Relaxed structures from a DFT study of the reaction Si-N + H2S → Si-SH + H-N of one molecule with one Si-N bond in hydrogenated amorphous silicon carbonitride (SiCN:H) with 39% H (modelled as Si36N22C28H54)

They can include metastable forms, forms that only their symmetry keeps from distorting, and reference structures, such as a clean host or a free molecule. Many lattices were held, and may come from another functional. Learned potentials proposed many of the starting structures, and made any amorphous part.

A cell of the film with the gas or its products, at a minimum along the reaction's path (28 C, 56 H, 22 N, 1 S and 36 Si atoms), relaxed in r2SCAN+rVV10:
143
Lattice="11.2074 -0.1609 0 -0.1613 11.5685 -0.4409 -0.002 -0.445 11.0987" pbc="T T T"
C 5.47 8.366 -0.25
C 1.016 8.035 -0.113
Si 3.646 2.154 -0.03
H 0.072 8.546 0.129
N 3.24 3.84 0.209
N 8.024 6.832 0.235
N 6.479 10.974 0.243
C 5.537 2.397 0.344
Si 4.573 6.873 0.404
Si 7.346 5.261 0.571
H 6.207 0.314 0.732
N 5.607 5.467 0.698
H 10.011 10.628 0.694
H 1.567 7.837 0.8
N 9.003 10.579 0.815
Si 2.802 11.037 0.839
H 8.408 7.321 1.041
Si 5.74 9.665 1.009
Si 4.774 4.002 1.068
H 5.798 1.82 1.242
N 3.125 1.202 1.321
H 0.578 11.233 1.421
N 4.238 10.25 1.667
H 3.026 8.129 1.849
H 0.294 2.131 1.893
C 3.653 7.247 1.955
N 7.009 9.12 2.039
C 1.373 10.726 1.974
H 1.099 9.668 2.074
C 7.977 4.652 2.22
H 3.022 6.384 2.192
H 9.072 4.606 2.258
H 7.603 3.636 2.414
H 0.516 4.691 2.443
Si 8.509 9.903 2.366
H 6.835 8.289 2.602
H 10.406 11.062 2.599
H 9.471 8.809 2.687
C 4.179 3.636 2.769
H 4.319 7.432 2.795
Si 3.433 1.928 2.93
H 3.436 4.404 3.015
H 7.626 5.289 3.041
H 5.715 1.26 3.317
Si 0.435 2.509 3.326
N 0.551 4.224 3.343
Si 4.431 10.743 3.338
H 4.96 3.686 3.529
H 1.355 7.224 3.668
C 4.761 0.981 3.786
H 5.789 7.474 3.866
N 8.443 10.882 3.909
H 9.394 2.207 4.043
C 1.958 1.733 4.09
Si 1.717 -0.175 4.164
H 3.943 6.124 4.152
N 10.275 1.74 4.256
N 5.789 10.107 4.297
N 2.944 10.526 4.251
Si 10.188 0.003 4.354
H 9.469 5.643 4.498
H 7.146 1.936 4.688
C 1.387 6.829 4.693
Si 0.577 5.134 4.813
N 0.19 11.15 4.831
H 5.173 4.678 4.912
Si 5.729 8.488 4.957
Si 7.092 11.108 5.02
Si 3.186 6.803 5.199
H 0.805 7.53 5.308
H 8.183 8.238 5.323
C 10.026 5.237 5.352
Si 4.974 1.299 5.604
C 6.832 1.388 5.586
H 9.551 4.294 5.648
Si 2.192 2.551 5.826
C 4.028 8.4 5.775
N 1.529 4.172 5.907
C 7.313 7.981 5.945
Si 3.379 10.188 5.883
H 7.263 6.886 6.028
H 7.313 4.595 6.072
H 9.921 5.941 6.179
Si 4.883 4.391 6.334
C 4.004 2.671 6.428
H 9.498 1.944 6.574
N 4.653 -0.069 6.71
C 3.689 5.818 6.813
H 0.15 2.185 6.856
C 6.699 4.176 6.882
C 7.267 10.68 6.916
Si 0.71 -0.108 6.98
C 1.103 1.698 7.111
Si 7.208 2.371 7.125
C 2.032 10.438 7.148
Si 2.064 5.043 7.319
H 1.586 9.451 7.307
Si 4.174 7.519 7.396
C 8.955 1.898 7.525
H 1.129 6.178 7.528
H 10.123 9.742 7.461
Si 7.168 8.886 7.572
C 10.31 10.81 7.651
H 6.952 4.754 7.778
Si 5.825 -0.145 8.007
N 5.65 8.146 8.042
Si 8.81 0.15 8.227
Si 4.417 2.302 8.261
H 9.482 2.518 8.261
C 6.116 1.623 8.457
N 1.991 4.005 8.737
S 9.982 5.746 8.732
H 0.666 8.778 8.741
H 10.76 10.834 8.66
Si 1.545 2.297 8.797
N 3.236 8.136 8.772
Si 2.921 11.05 8.755
N 4.609 3.882 8.942
C 4.736 10.616 8.971
H 10.971 4.929 9.14
H 6.915 6.252 9.181
C 3.091 1.347 9.328
H 5.526 4.123 9.304
H 9.087 8.595 9.253
C 8.013 8.833 9.341
H 7.924 4.063 9.391
Si 4.768 8.807 9.365
H 3.235 6.641 9.645
Si 1.804 8.636 9.67
H 0.424 2.121 9.767
Si 3.25 4.351 9.886
H 9.447 5.878 9.973
C 8.33 0.473 10.062
Si 6.929 1.88 10.137
Si 7.147 7.347 10.158
H 5.115 -0.335 10.285
N 2.344 10.201 10.268
C 7.841 3.545 10.354
N 3.387 5.937 10.372
H 9.232 0.945 10.492
H 0.753 6.629 10.537
Si 7.969 10.405 10.528
H 8.892 3.31 10.593

A cell of the film with the gas or its products, at a minimum along the reaction's path (28 C, 56 H, 22 N, 1 S and 36 Si atoms), relaxed in r2SCAN+rVV10:
143
Lattice="11.2074 -0.1609 0 -0.1613 11.5685 -0.4409 -0.002 -0.445 11.0987" pbc="T T T"
C 0.918 7.957 -0.167
C 5.533 8.313 -0.241
Si 3.733 2.098 -0.005
N 3.312 3.784 0.213
H 0.045 8.51 0.208
N 6.446 10.963 0.201
N 8.12 6.821 0.313
C 5.614 2.383 0.364
Si 4.628 6.821 0.414
Si 7.424 5.245 0.587
N 5.673 5.437 0.719
H 1.459 7.517 0.664
H 9.984 10.858 0.767
H 6.274 0.317 0.886
N 8.993 10.654 0.857
Si 2.866 11.002 0.886
Si 5.759 9.643 1.004
Si 4.836 3.969 1.083
H 8.501 7.268 1.143
H 5.909 1.825 1.262
N 3.204 1.161 1.352
H 0.623 11.185 1.443
H 2.963 8.06 1.697
N 4.276 10.198 1.708
H 0.41 2.046 1.849
C 3.629 7.227 1.913
N 7.027 9.127 2.042
C 1.419 10.685 2.002
H 1.156 9.622 2.089
C 8.047 4.583 2.217
H 3.021 6.348 2.154
H 9.142 4.541 2.265
H 7.673 3.562 2.38
Si 8.544 9.877 2.372
H 0.7 4.604 2.451
H 6.835 8.322 2.636
H 9.467 8.737 2.643
H 10.445 10.797 2.67
C 4.244 3.595 2.787
H 4.215 7.503 2.786
Si 3.491 1.887 2.957
H 3.515 4.373 3.048
H 7.689 5.197 3.054
H 5.768 1.214 3.341
Si 0.477 2.417 3.289
N 0.497 4.135 3.327
Si 4.478 10.697 3.375
H 5.035 3.639 3.538
H 1.189 7.094 3.662
C 4.814 0.933 3.807
H 9.419 1.996 3.849
Si 1.596 11.348 3.756
H 5.672 7.463 3.892
N 8.478 10.808 3.925
C 1.997 1.68 4.097
H 3.847 6.11 4.134
N 10.307 1.595 4.154
N 2.988 10.504 4.287
Si 10.239 -0.127 4.374
N 5.81 10.047 4.351
H 7.18 1.888 4.697
C 1.254 6.717 4.694
Si 0.493 4.995 4.826
H 5.076 4.668 4.942
H 9.364 5.645 4.885
N 0.238 11.098 4.884
Si 5.622 8.436 5.024
Si 7.154 11.057 5.035
Si 3.056 6.741 5.187
H 7.927 7.976 5.201
H 9.492 3.918 5.276
H 0.656 7.409 5.303
C 9.947 4.9 5.44
Si 5.017 1.236 5.626
C 6.874 1.342 5.599
Si 2.204 2.476 5.839
C 3.917 8.334 5.827
N 1.462 4.054 5.921
Si 3.39 10.144 5.921
H 7.249 4.558 6.042
C 7.136 7.928 5.979
H 7.043 6.86 6.208
C 4.016 2.588 6.443
Si 4.811 4.336 6.358
H 9.866 5.151 6.501
H 9.537 2.014 6.58
N 4.731 -0.149 6.734
C 3.518 5.715 6.788
S 9.816 7.994 6.848
H 0.201 2.11 6.93
C 6.651 4.15 6.87
C 7.483 10.684 6.914
Si 0.759 -0.152 7.037
C 1.169 1.634 7.145
Si 7.221 2.352 7.124
C 2.065 10.394 7.196
Si 1.94 4.924 7.348
H 1.632 9.397 7.324
Si 3.962 7.36 7.411
Si 7.899 8.909 7.416
C 8.994 1.995 7.533
H 0.936 5.999 7.606
H 6.932 4.732 7.755
H 10.617 8.184 7.912
C 10.446 11.064 7.876
Si 5.936 -0.269 8.003
N 5.502 7.656 8.077
H 9.499 2.662 8.241
H 10.362 10.03 8.198
Si 8.905 0.267 8.272
Si 4.467 2.209 8.268
H 6.059 6.842 8.312
C 6.172 1.535 8.463
Si 1.621 2.204 8.838
N 2.027 3.909 8.768
N 3.138 8.072 8.804
Si 3.019 10.961 8.781
N 4.651 3.813 8.922
H 0.635 8.958 8.874
C 4.82 10.406 8.886
H 11.082 0.011 9.17
H 5.565 4.05 9.297
H 7.147 6.25 9.261
Si 4.783 8.598 9.327
C 3.183 1.257 9.36
H 7.909 4.117 9.366
C 8.082 8.853 9.412
H 9.155 8.598 9.488
H 3.177 6.593 9.709
Si 1.786 8.645 9.741
H 0.526 2.029 9.833
H 5.138 10.913 9.805
Si 3.298 4.285 9.883
C 8.37 0.515 10.104
Si 6.977 1.881 10.141
C 7.885 3.57 10.318
H 0.524 6.686 10.32
Si 7.279 7.358 10.259
N 2.447 10.154 10.325
N 3.451 5.868 10.374
H 8.947 3.344 10.508
Si 7.974 10.441 10.549
H 9.26 0.971 10.573

A cell of the film after the reaction (28 C, 56 H, 22 N, 1 S and 36 Si atoms), relaxed in r2SCAN+rVV10:
143
Lattice="11.2074 -0.1609 0 -0.1613 11.5685 -0.4409 -0.002 -0.445 11.0987" pbc="T T T"
C 0.936 7.951 -0.162
C 5.548 8.315 -0.24
Si 3.736 2.1 0
N 3.321 3.788 0.219
H 0.054 8.496 0.206
N 6.472 10.959 0.218
N 8.131 6.82 0.304
C 5.619 2.38 0.371
Si 4.642 6.823 0.418
Si 7.434 5.247 0.587
N 5.684 5.436 0.725
H 1.481 7.528 0.676
H 10.014 10.756 0.742
H 6.265 0.312 0.841
N 9.012 10.623 0.849
Si 2.866 11.001 0.885
Si 5.769 9.642 1.011
Si 4.845 3.969 1.089
H 8.516 7.27 1.131
H 5.915 1.82 1.268
N 3.203 1.162 1.354
H 0.629 11.192 1.447
H 2.98 8.065 1.701
N 4.282 10.201 1.708
H 0.381 2.069 1.873
C 3.645 7.23 1.918
C 1.422 10.687 2.006
N 7.033 9.119 2.052
H 1.155 9.626 2.091
C 8.057 4.593 2.222
H 3.035 6.352 2.157
H 9.152 4.55 2.272
H 7.682 3.573 2.39
Si 8.546 9.877 2.373
H 0.624 4.63 2.468
H 6.836 8.319 2.652
H 9.483 8.75 2.657
H 10.459 10.86 2.666
C 4.245 3.596 2.791
H 4.231 7.505 2.791
Si 3.488 1.889 2.96
H 3.515 4.374 3.046
H 7.696 5.212 3.053
H 5.764 1.217 3.343
Si 0.47 2.435 3.314
N 0.5 4.155 3.355
Si 4.478 10.7 3.376
H 5.031 3.639 3.547
H 1.179 7.141 3.707
C 4.811 0.936 3.811
Si 1.594 11.352 3.762
H 9.417 2.038 3.914
H 5.68 7.465 3.898
N 8.483 10.816 3.922
C 1.995 1.688 4.104
H 3.853 6.11 4.133
N 10.306 1.624 4.199
N 2.988 10.508 4.291
Si 10.24 -0.103 4.384
N 5.814 10.051 4.353
H 7.178 1.894 4.697
C 1.266 6.736 4.726
H 5.091 4.668 4.945
Si 0.506 5.015 4.851
H 9.354 5.61 4.864
N 0.235 11.103 4.894
Si 5.624 8.441 5.029
Si 7.157 11.063 5.033
Si 3.075 6.744 5.195
H 7.915 8.009 5.171
H 9.526 3.938 5.41
H 0.711 7.424 5.377
C 9.963 4.939 5.482
Si 5.019 1.238 5.63
C 6.877 1.347 5.6
Si 2.211 2.482 5.846
H 9.707 7.66 5.779
C 3.923 8.339 5.83
N 1.474 4.065 5.933
Si 3.39 10.148 5.926
H 7.26 4.555 6.045
C 7.15 7.929 5.968
H 7.075 6.856 6.181
C 4.023 2.593 6.448
Si 4.824 4.338 6.361
H 9.886 5.276 6.52
H 9.546 2.001 6.587
N 4.734 -0.146 6.738
C 3.541 5.72 6.793
H 0.207 2.116 6.936
C 6.662 4.15 6.873
C 7.486 10.687 6.911
S 9.958 8.147 6.998
Si 0.763 -0.149 7.052
Si 7.229 2.351 7.128
C 1.175 1.64 7.151
C 2.07 10.397 7.202
H 1.625 9.405 7.335
Si 1.96 4.935 7.359
Si 3.978 7.369 7.416
Si 7.917 8.915 7.397
C 9.001 1.988 7.538
H 0.961 6.012 7.618
H 6.943 4.733 7.758
Si 5.939 -0.267 8.007
N 5.522 7.682 8.072
H 9.508 2.654 8.246
Si 8.909 0.261 8.281
Si 4.474 2.212 8.273
H 6.087 6.871 8.303
H 10.441 10.081 8.314
C 10.625 -0.475 8.354
C 6.179 1.536 8.466
Si 1.632 2.213 8.843
N 2.044 3.916 8.773
N 3.156 8.076 8.809
Si 3.02 10.963 8.787
N 4.665 3.814 8.93
H 0.635 8.921 8.851
C 4.825 10.416 8.897
H 11.076 0.125 9.164
H 5.58 4.048 9.303
H 7.142 6.245 9.258
Si 4.793 8.607 9.333
C 3.19 1.261 9.365
H 7.92 4.11 9.371
C 8.102 8.848 9.394
H 9.174 8.585 9.472
H 3.191 6.599 9.715
Si 1.78 8.642 9.729
H 0.539 2.053 9.842
H 5.135 10.934 9.812
Si 3.313 4.29 9.89
C 8.37 0.511 10.109
Si 6.981 1.878 10.146
Si 7.29 7.357 10.25
C 7.892 3.566 10.323
H 0.552 6.67 10.334
N 2.443 10.154 10.325
N 3.467 5.872 10.378
H 8.955 3.337 10.515
Si 7.989 10.43 10.546
H 9.262 0.965 10.577

A cell of the film after the gas was taken out (28 C, 54 H, 22 N and 36 Si atoms), relaxed in r2SCAN+rVV10:
140
Lattice="11.2074 -0.1609 0 -0.1613 11.5685 -0.4409 -0.002 -0.445 11.0987" pbc="T T T"
C 5.501 8.351 -0.267
C 0.957 7.97 -0.207
Si 3.685 2.146 -0.032
H 0.046 8.514 0.085
N 3.288 3.831 0.214
N 8.084 6.824 0.176
N 6.498 10.962 0.233
C 5.582 2.391 0.333
Si 4.611 6.858 0.394
Si 7.408 5.267 0.534
H 6.223 0.301 0.717
N 5.659 5.462 0.688
H 1.485 7.64 0.682
H 10.026 10.603 0.678
N 9.018 10.558 0.797
Si 2.818 11.029 0.832
H 8.509 7.308 0.963
Si 5.757 9.649 0.995
Si 4.828 3.994 1.062
H 5.856 1.815 1.227
N 3.152 1.194 1.314
H 0.596 11.251 1.406
H 2.982 8.087 1.741
N 4.251 10.235 1.654
H 0.31 2.192 1.895
C 3.64 7.238 1.92
N 7.019 9.103 2.029
C 1.382 10.733 1.962
H 1.097 9.676 2.055
H 9.14 4.613 2.223
C 8.045 4.664 2.185
H 3.027 6.362 2.156
Si 8.52 9.883 2.35
H 7.665 3.653 2.39
H 0.495 4.734 2.527
H 6.858 8.255 2.568
H 10.412 11.03 2.591
H 9.483 8.789 2.671
C 4.227 3.624 2.764
H 4.249 7.485 2.787
Si 3.446 1.927 2.923
H 3.501 4.408 3.014
H 7.699 5.313 3
H 5.715 1.248 3.307
Si 0.425 2.527 3.342
Si 4.435 10.729 3.325
N 0.462 4.247 3.416
H 5.006 3.656 3.526
H 1.261 7.218 3.736
C 4.763 0.968 3.778
H 5.761 7.453 3.845
N 8.448 10.859 3.896
H 9.385 2.172 4.017
C 1.961 1.747 4.085
H 3.846 6.112 4.14
Si 1.724 -0.17 4.154
N 10.269 1.715 4.242
N 2.947 10.524 4.241
Si 10.193 -0.02 4.342
N 5.787 10.089 4.285
H 7.147 1.92 4.667
C 1.316 6.829 4.764
N 0.2 11.146 4.821
H 5.13 4.704 4.915
Si 0.53 5.122 4.903
H 9.391 5.724 4.928
Si 5.714 8.466 4.937
Si 7.095 11.089 5.003
Si 3.134 6.795 5.217
H 8.167 8.214 5.291
H 0.751 7.534 5.389
Si 4.979 1.287 5.595
C 6.837 1.372 5.567
C 10.025 5.146 5.612
H 9.569 4.158 5.742
Si 2.198 2.545 5.835
C 4.013 8.385 5.763
N 1.53 4.161 5.945
C 7.301 7.963 5.921
Si 3.382 10.18 5.873
H 7.289 4.574 6.023
H 7.247 6.87 6.014
Si 4.863 4.389 6.335
C 4.011 2.658 6.424
H 9.505 1.918 6.548
H 10.017 5.651 6.585
N 4.66 -0.081 6.702
C 3.658 5.814 6.829
H 0.161 2.173 6.874
C 6.694 4.165 6.851
C 7.273 10.667 6.896
Si 0.72 -0.118 6.973
C 1.115 1.683 7.119
Si 7.212 2.359 7.102
C 2.042 10.431 7.142
H 1.599 9.443 7.297
Si 2.044 5.024 7.369
Si 4.171 7.513 7.388
H 10.118 9.729 7.415
C 8.962 1.884 7.499
Si 7.168 8.875 7.548
H 1.073 6.13 7.619
C 10.313 10.792 7.627
H 6.957 4.757 7.735
Si 5.834 -0.158 7.995
N 5.652 8.14 8.021
Si 8.816 0.135 8.206
H 9.502 2.492 8.235
Si 4.431 2.289 8.255
C 6.131 1.611 8.441
H 10.755 10.794 8.64
H 0.679 8.791 8.715
Si 1.563 2.271 8.811
N 2.014 3.97 8.762
N 3.245 8.13 8.769
Si 2.937 11.035 8.753
N 4.63 3.87 8.931
C 4.751 10.602 8.965
H 6.923 6.247 9.143
H 9.103 8.596 9.215
C 3.116 1.331 9.331
H 5.55 4.11 9.289
H 7.945 4.079 9.348
C 8.028 8.825 9.309
Si 4.784 8.792 9.357
H 3.262 6.626 9.639
Si 1.809 8.621 9.655
H 0.445 2.07 9.78
Si 3.278 4.334 9.891
C 8.349 0.461 10.043
Si 6.963 1.877 10.113
Si 7.189 7.329 10.126
H 5.132 -0.346 10.277
C 7.885 3.548 10.308
H 0.63 6.629 10.348
N 2.351 10.181 10.266
N 3.418 5.923 10.365
H 9.257 0.927 10.467
H 8.939 3.317 10.538
Si 7.984 10.392 10.509
